Relaxed structures from a DFT study of interstitial O in amorphous In-Ga-Zn oxide (In:Ga:Zn = 1:3:6)

They can include metastable forms and reference structures, such as a clean host or a free molecule. Learned potentials proposed many of the starting structures, and made any amorphous part.

A periodic cell (Ga21In7O85Zn42, charge -2), relaxed in HSE06:
155
Lattice="12.533 0 0 0 12.533 0 0 0 12.533" pbc="T T T"
Zn 10.815 2.6 0.128
Zn 12.201 8.626 0.072
Ga 12.352 5.559 0.234
O 1.619 5.129 0.358
Ga 6.193 9.837 0.388
Zn 9.78 10.28 0.413
Zn 8.25 0.613 0.509
Zn 2.688 11.092 0.511
In 8.332 4.553 0.739
O 9.245 6.4 0.714
O 3.861 7.404 0.89
O 11.694 10.415 0.867
O 6.281 4.896 1.004
O 8.082 9.499 0.975
O 11.506 4.17 1.072
O 11.38 1.078 1.191
O 12.095 7.08 1.271
Zn 4.673 0.897 1.507
O 8.519 2.48 1.47
Zn 2.712 6.044 1.588
O 6.618 0.207 1.685
O 1.927 9.695 1.653
O 5.205 10.058 1.905
O 3.027 12.49 1.858
Zn 10.308 6.498 2.276
Zn 0.26 10.403 2.45
Zn 5.462 4.192 2.536
In 3.557 8.825 2.511
Zn 7.062 1.754 2.738
O 5.044 2.339 2.785
Zn 8.126 8.805 2.765
Zn 12.1 3.991 2.947
O 8.998 4.896 2.908
Ga 11.289 0.752 2.974
O 3.929 5.247 2.99
Zn 6.051 11.408 2.994
Zn 0.259 7.37 3.088
O 9.762 12.27 3.101
O 9.912 8.234 3.186
O 2.056 6.907 3.308
O 0.265 12.207 3.252
Zn 9.288 2.984 3.444
Ga 2.091 12.391 3.42
O 11.118 2.45 3.681
O 11.617 5.852 3.7
O 1.255 3.912 3.921
O 7.26 7.472 3.94
O 12.524 9.161 3.932
O 7.49 10.374 3.921
Ga 2.442 5.252 4.138
Zn 5.243 6.473 4.08
O 6.418 4.925 4.201
Ga 8.05 5.795 4.18
O 4.508 8.282 4.225
O 5.152 0.087 4.377
O 2.506 1.351 4.405
Ga 4.276 1.747 4.376
O 7.744 2.259 4.416
O 2.576 10.899 4.424
Ga 9.01 11.384 4.43
Ga 10.81 8.857 4.604
Zn 1.118 2.498 5.242
In 6.43 8.94 5.327
Zn 1.238 9.838 5.335
Zn 6.586 3.34 5.471
Ga 11.127 5.894 5.462
O 10.106 10.297 5.471
O 9.257 5.62 5.649
O 4.665 2.979 5.671
Zn 3.839 11.452 5.731
O 3.158 5.526 5.794
Zn 6.465 12.397 5.764
Zn 3.526 7.512 5.936
O 11.283 7.668 5.929
O 8.368 12.118 5.997
O 12.387 1.363 6.224
O 5.532 10.644 6.221
O 5.473 7.228 6.255
O 11.929 4.698 6.516
O 2.129 8.572 6.51
O 9.443 2.817 6.836
Ga 3.643 3.984 6.855
O 7.061 4.553 6.94
O 7.805 9.285 6.912
O 0.247 10.594 6.942
Zn 11.362 2.832 7.011
O 1.946 3.263 7.028
O 3.545 0.221 7.104
Ga 8.89 4.516 7.123
O 6.486 1.126 7.264
Ga 9.248 10.692 7.262
Ga 12.228 12.36 7.251
Ga 5.996 5.969 7.401
Zn 11.707 8.847 7.353
In 8.583 1.03 7.542
O 10.448 12.236 7.781
Zn 2.26 1.496 7.859
Zn 0.733 4.625 7.946
Zn 6.466 10.469 7.955
Ga 4.906 0.894 8.126
O 4.532 5.076 8.132
Zn 1.684 9.338 8.143
O 10.071 9.309 8.293
Zn 8.378 8.252 8.45
O 4.055 2.454 8.567
O 8.037 11.438 8.633
O 0.764 0.552 8.687
O 6.969 6.782 8.743
O 9.32 5.208 8.807
O 11.911 3.473 8.879
O 0.051 8.382 9.037
O 5.227 9.591 9.058
O 1.63 5.83 9.181
O 2.433 10.534 9.332
O 9.107 1.538 9.432
Zn 3.493 5.984 9.568
Zn 5.033 3.601 9.715
O 6.963 3.676 9.729
Ga 7.718 5.36 9.722
O 4.932 12.369 9.691
Zn 10.37 0.174 9.922
Zn 0.197 2.105 9.927
Zn 11.026 9.453 10.004
Ga 4.114 10.646 10.002
Zn 1.021 11.589 9.971
Zn 10.707 4.459 10.053
Ga 0.546 6.976 10.144
Zn 6.022 8.253 10.157
O 7.982 8.913 10.243
O 11.672 11.246 10.366
Zn 8.095 10.9 10.534
Ga 8.166 2.545 10.573
O 4.304 7.324 10.595
O 1.83 2.553 10.812
O 11.868 5.796 10.976
O 11.416 1.42 11.128
O 4.211 4.686 11.085
Ga 5.759 0.281 11.31
O 7.437 5.97 11.367
O 9.387 3.644 11.481
O 1.194 7.985 11.531
O 7.154 1.415 11.558
Zn 2.445 4.124 11.552
Zn 2.578 1.115 11.703
O 10.405 8.755 11.683
O 6.488 11.161 11.672
Zn 3.077 8.346 11.814
O 3.875 10.173 11.778
O 9.32 11.887 11.899
O 1.442 12.128 11.858
In 8.472 7.802 11.998
O 4.386 1.091 12.167
In 5.358 6.223 12.225
O 6.285 8.16 12.204
In 11.885 12.236 12.311
